Relaxed point defects in Cs2MgCd2Te4 (Ibam)

Each is one defect in a periodic cell, named by the atoms that it adds and removes. Nearby atoms may have rearranged, and its site needn't be the most stable one. Unless it was free, the lattice is the bulk crystal's, which may come from another functional.

Na in place of one Cd atom (Cd11Cs12Mg6NaTe24, charge -1), relaxed in r2SCAN+rVV10:
54
Lattice="0 13.0073 0 10.0293 6.5037 -7.7879 -10.0293 6.5037 -7.7879" pbc="T T T"
Te -1.996 17.878 -13.48
Te -1.495 11.343 -13.356
Te 1.579 14.579 -13.391
Te 1.873 21.142 -13.322
Mg -3.395 19.499 -11.754
Cd -3.367 10.041 -11.693
Cd 3.368 10.042 -11.674
Mg 0.005 13.057 -11.685
Cd -3.261 15.998 -11.698
Cd 3.265 15.998 -11.671
Na 0 16.641 -11.681
Cd 0.004 22.48 -11.684
Mg 3.395 19.497 -11.615
Te -5.213 11.337 -9.992
Te 1.499 11.342 -10.009
Te -1.574 14.574 -9.979
Te 5.188 14.657 -10.03
Te -4.859 17.872 -10.004
Te -1.868 21.14 -10.049
Te 4.91 21.205 -9.995
Te 2 17.873 -9.885
Cs -5.168 8.134 -7.771
Cs 1.549 8.133 -7.809
Cs 8.229 8.145 -7.753
Cs -1.831 11.347 -7.805
Cs 4.814 11.394 -7.813
Cs -4.856 14.637 -7.81
Cs 8.485 14.639 -7.773
Cs 1.809 14.652 -7.825
Cs -1.505 17.849 -7.843
Cs -8.196 17.853 -7.777
Cs 5.217 17.897 -7.771
Cs -8.527 11.348 -7.739
Te -4.816 4.839 -5.584
Te 1.818 4.872 -5.571
Te -1.819 8.151 -5.591
Te 4.843 8.152 -5.55
Te 1.51 11.348 -5.567
Te -5.168 11.37 -5.579
Te -1.486 14.652 -5.591
Te 5.119 14.705 -5.587
Cd 0 3.529 -3.9
Mg -3.326 6.505 -3.903
Mg 3.333 6.504 -3.888
Cd 0.003 9.471 -3.894
Cd -3.36 10.022 -3.909
Cd 3.362 10.022 -3.885
Mg -0.001 13.003 -3.898
Cd -3.302 15.996 -3.907
Cd 3.304 15.998 -3.886
Te -1.814 4.866 -2.221
Te 1.826 8.148 -2.2
Te -1.508 11.347 -2.227
Te 1.486 14.651 -2.21

Na in place of one Cd atom (Cd11Cs12Mg6NaTe24, charge +1), relaxed in r2SCAN+rVV10:
54
Lattice="0 13.0073 0 10.0293 6.5037 -7.7879 -10.0293 6.5037 -7.7879" pbc="T T T"
Te -2.024 17.967 -13.669
Te -1.483 24.198 -13.415
Te 1.84 20.984 -13.295
Te 0.886 15.055 -12.776
Cd -3.195 16.104 -11.928
Mg -3.48 19.428 -11.815
Cd -3.365 9.921 -11.709
Cd 3.373 9.919 -11.66
Mg 0.007 12.641 -11.685
Na 0.003 18.826 -11.683
Cd 0.004 22.369 -11.68
Mg 3.478 19.423 -11.554
Cd 3.197 16.099 -11.443
Te -0.898 15.046 -10.589
Te -1.839 20.983 -10.072
Te -5.088 11.299 -9.956
Te 5.107 14.576 -10.044
Te -4.71 17.678 -9.996
Te 4.987 21.164 -10.042
Te 1.497 11.195 -9.949
Te 2.027 17.959 -9.698
Cs -5.078 8.03 -7.875
Cs -8.58 11.363 -7.89
Cs 8.414 14.622 -7.941
Cs -8.238 17.74 -7.865
Cs 8.154 8.113 -7.826
Cs 4.793 11.33 -7.839
Cs 1.886 14.62 -7.756
Cs -1.79 11.237 -7.72
Cs -4.94 14.532 -7.707
Cs 5.242 17.844 -7.745
Cs -1.446 17.867 -7.693
Cs 1.62 8.118 -7.647
Te -1.443 14.604 -5.688
Te -4.936 4.798 -5.627
Te -1.836 8.096 -5.573
Te -5.321 11.17 -5.587
Te 5.056 14.669 -5.553
Te 1.874 4.817 -5.495
Te 4.926 8.076 -5.54
Te 1.564 11.32 -5.51
Cd -3.292 15.959 -4.021
Cd 0.004 3.48 -3.899
Mg -3.407 6.447 -3.948
Cd 0.004 9.433 -3.897
Cd -3.404 9.938 -3.918
Cd 3.406 9.938 -3.876
Mg 0 12.97 -3.897
Mg 3.415 6.448 -3.846
Cd 3.302 15.962 -3.787
Te -1.867 4.81 -2.3
Te -1.56 11.314 -2.281
Te 1.842 8.094 -2.22
Te 1.454 14.601 -2.119

Na in place of one Cd atom (Cd11Cs12Mg6NaTe24, atomic moments summing to 0.6 μB), relaxed in r2SCAN+rVV10:
54
Lattice="0 13.0073 0 10.0293 6.5037 -7.7879 -10.0293 6.5037 -7.7879" pbc="T T T"
Te -2.043 17.889 -13.596
Te -1.491 11.218 -13.381
Te 1.86 20.989 -13.284
Te 1.222 14.78 -13.186
Cd -3.153 16.037 -11.755
Mg -3.508 19.432 -11.823
Cd -3.373 9.92 -11.724
Mg 0.007 12.816 -11.686
Na 0.003 18.796 -11.686
Cd 0.003 22.399 -11.681
Cd 3.382 9.918 -11.645
Cd 3.156 16.033 -11.617
Mg 3.51 19.429 -11.545
Te -1.221 14.774 -10.189
Te 5.116 14.614 -10.088
Te -1.86 20.989 -10.081
Te 1.503 11.218 -9.987
Te -5.134 11.269 -9.98
Te -4.803 17.787 -9.987
Te 4.983 21.172 -9.985
Te 2.046 17.883 -9.776
Cs 8.42 14.6 -7.887
Cs 8.19 8.12 -7.772
Cs -8.548 11.324 -7.833
Cs -1.792 11.303 -7.822
Cs 4.787 11.358 -7.844
Cs -4.831 14.57 -7.837
Cs 1.852 14.625 -7.809
Cs -8.238 17.806 -7.758
Cs -5.19 8.067 -7.749
Cs 1.615 8.095 -7.698
Cs -1.481 17.824 -7.75
Cs 5.246 17.871 -7.74
Te -4.888 4.766 -5.603
Te -1.834 8.118 -5.602
Te -5.226 11.286 -5.599
Te -1.456 14.607 -5.64
Te 5.055 14.671 -5.602
Te 1.846 4.842 -5.52
Te 4.918 8.117 -5.497
Te 1.538 11.316 -5.538
Cd -3.282 15.957 -3.961
Cd 0.001 3.492 -3.896
Mg -3.38 6.466 -3.945
Mg 3.388 6.467 -3.851
Cd 0.004 9.428 -3.898
Cd -3.386 9.976 -3.926
Cd 3.385 9.974 -3.867
Mg 0.002 12.96 -3.895
Cd 3.291 15.959 -3.843
Te -1.842 4.839 -2.27
Te -1.529 11.307 -2.252
Te 1.836 8.111 -2.191
Te 1.469 14.605 -2.165
